Relaxed surfaces of La4Se2I3 (P-3m1)

Miller indices refer to the conventional cell with roughly a = 4.5 Å, c = 17.7 Å. A slab's termination, or an adsorbate's site, needn't be the most stable one. Unless it was free, the lattice is the bulk crystal's, which may come from another functional.

A (0001) slab (3 I, 4 La and 2 Se atoms), relaxed in r2SCAN+rVV10:
9
Lattice="4.3715 0 0 -2.1858 3.7859 0 0 0 30.579" pbc="T T F"
I 2.186 1.262 7.82
La 0 0 9.913
Se 0 2.524 11.495
La 2.186 1.262 13.079
I 0 0 15.289
La 0 2.524 17.5
Se 2.186 1.262 19.084
La 0 0 20.666
I 0 2.524 22.759
